Relaxed surfaces of Cu5Si (P-62m)

Miller indices refer to the conventional cell with roughly a = 4.5 Å, c = 4.1 Å. A slab's termination, or an adsorbate's site, needn't be the most stable one. Unless it was free, the lattice is the bulk crystal's, which may come from another functional.

A (0001) slab (10 Cu and 2 Si atoms), relaxed in RPBE with the first 6 atoms held:
12
Lattice="4.5118 0 0 -2.2559 3.9073 0 0 0 20.4519" pbc="T T F"
Si 0 0 5.84
Cu 2.256 1.302 5.765
Cu 0 2.605 5.765
Cu 1.469 0 7.924
Cu -0.735 1.273 7.924
Cu 1.521 2.635 7.924
Cu 2.256 1.302 10.033
Cu 0 2.605 10.033
Si 0 0 10.05
Cu 1.475 0 12.159
Cu -0.738 1.278 12.159
Cu 1.518 2.63 12.159

A (0001) slab with CO added as an adsorbate (1 C, 30 Cu, 1 O and 6 Si atoms), relaxed in RPBE with the first 18 atoms held:
38
Lattice="0 7.8147 0 -6.7677 3.9073 0 0 0 20.4519" pbc="T T F"
Si 0 0 5.84
Cu -2.256 1.302 5.765
Cu -4.512 2.605 5.765
Cu 0 2.605 5.765
Si -2.256 3.907 5.84
Cu -4.512 5.21 5.765
Cu 0 5.21 5.765
Cu -2.256 6.512 5.765
Si -4.512 7.815 5.84
Cu -0.735 1.273 7.924
Cu -2.991 2.635 7.924
Cu -5.298 3.907 7.924
Cu -0.787 3.907 7.924
Cu -2.991 5.18 7.924
Cu -5.246 6.542 7.924
Cu -0.735 6.542 7.924
Cu -3.042 7.815 7.924
Cu -5.246 9.087 7.924
Si -2.253 3.903 10.026
Cu -4.517 5.194 10.047
Cu -6.76 6.512 10.001
Cu -2.24 6.509 10.047
Cu -6.758 9.124 10.03
Cu -2.26 9.11 10.001
Cu -4.522 10.415 10.03
Si -6.762 11.712 10.03
Si -4.522 7.832 10.069
Cu -0.743 1.286 12.087
Cu -2.972 2.617 12.108
Cu -0.78 3.882 12.108
Cu -2.993 5.184 12.141
Cu -5.246 6.531 12.142
Cu -3.033 7.809 12.142
Cu -5.265 3.923 12.219
Cu -0.765 6.521 12.219
Cu -5.248 9.089 12.228
C -6.001 10.394 13.604
O -6.016 10.419 14.785

A (0001) slab with CO added as an adsorbate (1 C, 30 Cu, 1 O and 6 Si atoms), relaxed in RPBE with the first 18 atoms held:
38
Lattice="0 7.8147 0 -6.7677 3.9073 0 0 0 20.4519" pbc="T T F"
Si 0 0 5.84
Cu -2.256 1.302 5.765
Cu -4.512 2.605 5.765
Cu 0 2.605 5.765
Si -2.256 3.907 5.84
Cu -4.512 5.21 5.765
Cu 0 5.21 5.765
Cu -2.256 6.512 5.765
Si -4.512 7.815 5.84
Cu -0.735 1.273 7.924
Cu -2.991 2.635 7.924
Cu -5.298 3.907 7.924
Cu -0.787 3.907 7.924
Cu -2.991 5.18 7.924
Cu -5.246 6.542 7.924
Cu -0.735 6.542 7.924
Cu -3.042 7.815 7.924
Cu -5.246 9.087 7.924
Cu -4.497 2.613 10.043
Cu -0.004 2.584 10.043
Cu -4.513 5.209 10.001
Cu -0.001 5.208 10.004
Cu -2.272 6.521 10.042
Cu -2.258 9.116 10.003
Si -0.01 0.01 10.063
Si -2.263 3.893 10.062
Si -4.5 7.815 10.062
Cu -5.29 3.915 12.14
Cu -0.776 3.929 12.112
Cu -3.007 5.182 12.139
Cu -5.247 6.526 12.14
Cu -0.723 6.516 12.112
Cu -5.275 9.084 12.112
Cu -0.737 1.298 12.232
Cu -3.021 2.618 12.231
Cu -3.023 7.796 12.226
C -2.244 1.303 13.623
O -2.259 9.11 14.804

A (0001) slab with CO added as an adsorbate (1 C, 30 Cu, 1 O and 6 Si atoms), relaxed in RPBE with the first 18 atoms held:
38
Lattice="0 7.8147 0 -6.7677 3.9073 0 0 0 20.4519" pbc="T T F"
Si 0 0 5.84
Cu -2.256 1.302 5.765
Cu -4.512 2.605 5.765
Cu 0 2.605 5.765
Si -2.256 3.907 5.84
Cu -4.512 5.21 5.765
Cu 0 5.21 5.765
Cu -2.256 6.512 5.765
Si -4.512 7.815 5.84
Cu -0.735 1.273 7.924
Cu -2.991 2.635 7.924
Cu -5.298 3.907 7.924
Cu -0.787 3.907 7.924
Cu -2.991 5.18 7.924
Cu -5.246 6.542 7.924
Cu -0.735 6.542 7.924
Cu -3.042 7.815 7.924
Cu -5.246 9.087 7.924
Si 0 0 9.965
Cu -2.241 1.303 10.037
Cu -4.519 2.618 10.037
Cu -0.007 2.592 10.037
Si -2.256 3.907 10.011
Cu -4.519 5.197 10.037
Cu -0.007 5.223 10.037
Cu -2.241 6.512 10.037
Si -4.512 7.815 10.042
Cu -2.992 2.632 12.128
Cu -0.782 3.907 12.128
Cu -2.992 5.183 12.128
Cu -5.24 6.551 12.12
Cu -3.052 7.815 12.12
Cu -5.24 9.078 12.12
Cu -0.754 1.306 12.195
Cu -5.26 3.907 12.197
Cu -0.754 6.509 12.195
C -6.761 3.907 13.588
O -6.766 3.907 14.768

A (0001) slab with CO added as an adsorbate (1 C, 30 Cu, 1 O and 6 Si atoms), relaxed in RPBE with the first 18 atoms held:
38
Lattice="0 7.8147 0 -6.7677 3.9073 0 0 0 20.4519" pbc="T T F"
Si 0 0 5.84
Cu -2.256 1.302 5.765
Cu -4.512 2.605 5.765
Cu 0 2.605 5.765
Si -2.256 3.907 5.84
Cu -4.512 5.21 5.765
Cu 0 5.21 5.765
Cu -2.256 6.512 5.765
Si -4.512 7.815 5.84
Cu -0.735 1.273 7.924
Cu -2.991 2.635 7.924
Cu -5.298 3.907 7.924
Cu -0.787 3.907 7.924
Cu -2.991 5.18 7.924
Cu -5.246 6.542 7.924
Cu -0.735 6.542 7.924
Cu -3.042 7.815 7.924
Cu -5.246 9.087 7.924
Cu -2.244 1.299 10.007
Si -2.226 3.907 10.034
Cu -6.759 6.511 10.012
Cu -2.244 6.516 10.007
Si -4.486 7.814 10.032
Cu -6.759 9.118 10.012
Cu -4.513 2.629 10.06
Si -6.713 3.907 10.125
Cu -4.513 5.185 10.06
Cu -0.728 1.291 12.132
Cu -2.937 2.609 12.121
Cu -0.741 3.907 12.143
Cu -2.937 5.205 12.121
Cu -0.728 6.523 12.131
Cu -5.228 6.555 12.12
Cu -3.004 7.814 12.136
Cu -5.228 9.073 12.12
Cu -5.248 3.907 12.32
C -5.011 3.904 14.182
O -4.927 3.902 15.332

A (0001) slab with CO2H added as an adsorbate (1 C, 30 Cu, 1 H, 2 O and 6 Si atoms), relaxed in RPBE with the first 18 atoms held:
40
Lattice="0 7.8147 0 -6.7677 3.9073 0 0 0 20.4519" pbc="T T F"
Si 0 0 5.84
Cu -2.256 1.302 5.765
Cu -4.512 2.605 5.765
Cu 0 2.605 5.765
Si -2.256 3.907 5.84
Cu -4.512 5.21 5.765
Cu 0 5.21 5.765
Cu -2.256 6.512 5.765
Si -4.512 7.815 5.84
Cu -0.735 1.273 7.924
Cu -2.991 2.635 7.924
Cu -5.298 3.907 7.924
Cu -0.787 3.907 7.924
Cu -2.991 5.18 7.924
Cu -5.246 6.542 7.924
Cu -0.735 6.542 7.924
Cu -3.042 7.815 7.924
Cu -5.246 9.087 7.924
Cu -0.006 2.613 10.005
Si -2.275 3.927 10.024
Cu -4.531 5.196 10.04
Cu -2.277 6.516 9.999
Cu -6.761 9.132 10.041
Cu -2.265 9.118 10.01
Si -6.737 3.933 10.064
Si -4.536 7.869 10.084
Cu -4.532 10.425 10.063
Cu -0.749 1.322 12.119
Cu -2.952 2.65 12.099
Cu -0.779 3.921 12.118
Cu -2.974 5.221 12.129
Cu -5.25 6.556 12.102
Cu -0.778 6.576 12.082
Cu -3.023 7.82 12.126
Cu -5.251 9.069 12.243
Cu -5.272 3.981 12.264
C -5.266 3.249 14.095
O -5.301 9.828 14.271
H -5.217 4.944 14.937
O -5.247 4.01 15.216

A (0001) slab with CO2H added as an adsorbate (1 C, 30 Cu, 1 H, 2 O and 6 Si atoms), relaxed in RPBE with the first 18 atoms held:
40
Lattice="0 7.8147 0 -6.7677 3.9073 0 0 0 20.4519" pbc="T T F"
Cu -0.737 1.277 5.801
Cu -2.993 2.631 5.801
Cu -5.294 3.907 5.801
Cu -0.782 3.907 5.801
Cu -2.993 5.184 5.801
Cu -5.249 6.538 5.801
Cu -0.737 6.538 5.801
Cu -3.038 7.815 5.801
Cu -5.249 9.091 5.801
Si 0 0 7.924
Cu -2.256 1.302 7.924
Cu -4.512 2.605 7.924
Cu 0 2.605 7.924
Si -2.256 3.907 7.924
Cu -4.512 5.21 7.924
Cu 0 5.21 7.924
Cu -2.256 6.512 7.924
Si -4.512 7.815 7.924
Cu -2.988 2.623 10.037
Cu -5.293 3.912 10.002
Cu -0.791 3.912 10.002
Cu -3 5.17 9.987
Cu -5.246 6.549 9.993
Cu -0.741 6.548 10.043
Cu -3.046 7.833 10.036
Cu -5.257 9.089 10.002
Cu -0.747 1.255 10.157
Si -2.275 3.941 12.077
Cu -4.525 5.222 12.14
Cu -2.302 6.484 12.099
Cu -6.744 6.601 12.122
Si -4.542 7.834 12.086
Cu -4.548 2.632 12.16
Si -6.694 3.868 12.242
Cu -0.015 5.229 12.165
Cu -2.362 1.365 12.255
C -0.5 0.327 14.12
O -1.552 0.933 14.359
H -5.723 3.364 14.805
O -6.512 3.82 15.163

A (0001) slab (15 Cu and 3 Si atoms), relaxed in RPBE with the first 9 atoms held:
18
Lattice="4.5118 0 0 -2.2559 3.9073 0 0 0 24.6598" pbc="T T F"
Si 0 0 5.82
Cu 2.256 1.302 5.758
Cu 0 2.605 5.758
Cu 1.467 0 7.909
Cu -0.734 1.271 7.909
Cu 1.522 2.636 7.909
Si 0 0 10.028
Cu 2.256 1.302 10.028
Cu 0 2.605 10.028
Cu 1.473 0 12.143
Cu -0.736 1.276 12.143
Cu 1.519 2.632 12.143
Si 0 0 14.244
Cu 2.256 1.302 14.262
Cu 0 2.605 14.262
Cu 1.486 0 16.386
Cu -0.743 1.287 16.386
Cu 1.513 2.62 16.386

A (0001) slab with H added as an adsorbate (45 Cu, 1 H and 9 Si atoms), relaxed in RPBE with the first 27 atoms held:
55
Lattice="0 7.8147 0 -6.7677 3.9073 0 0 0 24.6598" pbc="T T F"
Si 0 0 5.82
Cu -2.256 1.302 5.758
Cu -4.512 2.605 5.758
Cu 0 2.605 5.758
Si -2.256 3.907 5.82
Cu -4.512 5.21 5.758
Cu 0 5.21 5.758
Cu -2.256 6.512 5.758
Si -4.512 7.815 5.82
Cu -0.734 1.271 7.909
Cu -2.99 2.636 7.909
Cu -5.3 3.907 7.909
Cu -0.788 3.907 7.909
Cu -2.99 5.178 7.909
Cu -5.246 6.544 7.909
Cu -0.734 6.544 7.909
Cu -3.044 7.815 7.909
Cu -5.246 9.086 7.909
Si 0 0 10.028
Cu -2.256 1.302 10.028
Cu -4.512 2.605 10.028
Cu 0 2.605 10.028
Si -2.256 3.907 10.028
Cu -4.512 5.21 10.028
Cu 0 5.21 10.028
Cu -2.256 6.512 10.028
Si -4.512 7.815 10.028
Cu -0.743 1.267 12.128
Cu -5.299 3.898 12.128
Cu -0.789 3.9 12.127
Cu -2.995 5.174 12.127
Cu -5.249 6.537 12.134
Cu -0.734 6.543 12.13
Cu -3.047 7.812 12.149
Cu -5.247 9.082 12.149
Cu -2.995 2.627 12.157
Cu -0.006 2.596 14.241
Si -6.767 3.909 14.208
Si -2.265 3.892 14.212
Cu -4.517 5.2 14.241
Cu -0.008 5.203 14.234
Cu -2.258 6.502 14.234
Si -4.533 7.779 14.268
Cu -2.24 9.097 14.281
Cu -4.538 10.423 14.281
Cu -0.79 3.909 16.346
Cu -2.987 5.178 16.346
Cu -0.764 1.261 16.421
Cu -3.012 2.598 16.36
Cu -5.294 3.876 16.421
Cu -5.279 6.485 16.433
Cu -0.763 6.494 16.359
Cu -3.047 7.791 16.375
Cu -5.265 9.071 16.375
H -6.046 5.157 17.325

A (0001) slab with H added as an adsorbate (45 Cu, 1 H and 9 Si atoms), relaxed in RPBE with the first 27 atoms held:
55
Lattice="0 7.8147 0 -6.7677 3.9073 0 0 0 24.6598" pbc="T T F"
Si 0 0 5.82
Cu -2.256 1.302 5.758
Cu -4.512 2.605 5.758
Cu 0 2.605 5.758
Si -2.256 3.907 5.82
Cu -4.512 5.21 5.758
Cu 0 5.21 5.758
Cu -2.256 6.512 5.758
Si -4.512 7.815 5.82
Cu -0.734 1.271 7.909
Cu -2.99 2.636 7.909
Cu -5.3 3.907 7.909
Cu -0.788 3.907 7.909
Cu -2.99 5.178 7.909
Cu -5.246 6.544 7.909
Cu -0.734 6.544 7.909
Cu -3.044 7.815 7.909
Cu -5.246 9.086 7.909
Si 0 0 10.028
Cu -2.256 1.302 10.028
Cu -4.512 2.605 10.028
Cu 0 2.605 10.028
Si -2.256 3.907 10.028
Cu -4.512 5.21 10.028
Cu 0 5.21 10.028
Cu -2.256 6.512 10.028
Si -4.512 7.815 10.028
Cu -0.727 1.279 12.125
Cu -3 2.638 12.125
Cu -5.304 3.903 12.146
Cu -0.789 3.9 12.134
Cu -2.984 5.177 12.146
Cu -5.247 6.549 12.146
Cu -0.74 6.548 12.134
Cu -3.041 7.805 12.125
Cu -5.239 9.089 12.134
Si -0.019 0.014 14.249
Cu -2.256 1.302 14.198
Si -2.259 3.884 14.249
Cu -4.512 5.21 14.229
Cu 0 5.21 14.222
Si -4.49 7.824 14.249
Cu -4.502 2.606 14.264
Cu -0.003 2.596 14.264
Cu -2.262 6.52 14.264
Cu -0.748 1.294 16.414
Cu -3.003 2.613 16.414
Cu -5.284 3.918 16.368
Cu -0.76 3.932 16.356
Cu -3.007 5.187 16.368
Cu -5.245 6.524 16.368
Cu -0.727 6.507 16.356
Cu -3.017 7.815 16.414
Cu -5.281 9.098 16.356
H -2.256 1.302 17.303

A (0001) slab with H added as an adsorbate (45 Cu, 1 H and 9 Si atoms), relaxed in RPBE with the first 27 atoms held:
55
Lattice="0 7.8147 0 -6.7677 3.9073 0 0 0 24.6598" pbc="T T F"
Si 0 0 5.82
Cu -2.256 1.302 5.758
Cu -4.512 2.605 5.758
Cu 0 2.605 5.758
Si -2.256 3.907 5.82
Cu -4.512 5.21 5.758
Cu 0 5.21 5.758
Cu -2.256 6.512 5.758
Si -4.512 7.815 5.82
Cu -0.734 1.271 7.909
Cu -2.99 2.636 7.909
Cu -5.3 3.907 7.909
Cu -0.788 3.907 7.909
Cu -2.99 5.178 7.909
Cu -5.246 6.544 7.909
Cu -0.734 6.544 7.909
Cu -3.044 7.815 7.909
Cu -5.246 9.086 7.909
Si 0 0 10.028
Cu -2.256 1.302 10.028
Cu -4.512 2.605 10.028
Cu 0 2.605 10.028
Si -2.256 3.907 10.028
Cu -4.512 5.21 10.028
Cu 0 5.21 10.028
Cu -2.256 6.512 10.028
Si -4.512 7.815 10.028
Cu -0.731 1.276 12.129
Cu -5.289 3.907 12.13
Cu -5.243 6.539 12.148
Cu -0.731 6.539 12.129
Cu -3.034 7.815 12.149
Cu -5.243 9.09 12.148
Cu -2.987 2.632 12.152
Cu -0.777 3.907 12.155
Cu -2.987 5.183 12.152
Si -6.758 3.907 14.173
Si -2.245 3.907 14.21
Si -4.501 7.815 14.214
Cu -2.226 1.296 14.284
Cu -4.517 2.618 14.284
Cu -4.517 5.196 14.284
Cu -6.764 6.493 14.287
Cu -2.226 6.519 14.284
Cu -6.764 9.137 14.287
Cu -2.98 2.624 16.367
Cu -5.271 3.907 16.448
Cu -0.76 3.907 16.375
Cu -2.98 5.19 16.367
Cu -5.227 6.545 16.376
Cu -3.027 7.815 16.384
Cu -5.227 9.085 16.376
Cu -0.724 1.284 16.457
Cu -0.724 6.531 16.457
H -6.739 3.907 17.389

A (0001) slab with O added as an adsorbate (45 Cu, 1 O and 9 Si atoms), relaxed in RPBE with the first 27 atoms held:
55
Lattice="0 7.8147 0 -6.7677 3.9073 0 0 0 24.6598" pbc="T T F"
Cu -0.743 1.286 5.787
Cu -2.999 2.621 5.787
Cu -5.282 3.907 5.787
Cu -0.771 3.907 5.787
Cu -2.999 5.194 5.787
Cu -5.255 6.528 5.787
Cu -0.743 6.528 5.787
Cu -3.026 7.815 5.787
Cu -5.255 9.101 5.787
Si 0 0 7.924
Cu -2.256 1.302 7.909
Cu -4.512 2.605 7.909
Cu 0 2.605 7.909
Si -2.256 3.907 7.924
Cu -4.512 5.21 7.909
Cu 0 5.21 7.909
Cu -2.256 6.512 7.909
Si -4.512 7.815 7.924
Cu -0.735 1.273 10.028
Cu -2.991 2.635 10.028
Cu -5.298 3.907 10.028
Cu -0.787 3.907 10.028
Cu -2.991 5.18 10.028
Cu -5.246 6.542 10.028
Cu -0.735 6.542 10.028
Cu -3.042 7.815 10.028
Cu -5.246 9.087 10.028
Si -6.763 3.916 12.11
Si -2.259 3.902 12.134
Cu -0.006 5.182 12.138
Cu -2.277 6.493 12.138
Si -4.516 7.807 12.115
Cu -2.247 9.106 12.136
Cu -4.526 10.422 12.136
Cu -0.002 2.594 12.172
Cu -4.52 5.203 12.172
Cu -2.994 2.628 14.216
Cu -0.757 6.504 14.195
Cu -3.067 7.797 14.219
Cu -5.25 9.057 14.219
Cu -0.738 1.24 14.296
Cu -5.325 3.889 14.296
Cu -0.795 3.881 14.293
Cu -3.009 5.159 14.293
Cu -5.259 6.521 14.315
Si -2.26 3.901 16.346
Si -0.09 7.658 16.324
Si -4.502 7.832 16.337
Cu -2.318 9.11 16.346
Cu -4.487 10.363 16.346
Cu -2.257 6.518 16.42
Cu -6.762 9.119 16.42
Cu -0.064 2.699 16.53
Cu -4.398 5.201 16.53
O -6.225 4.848 17.418
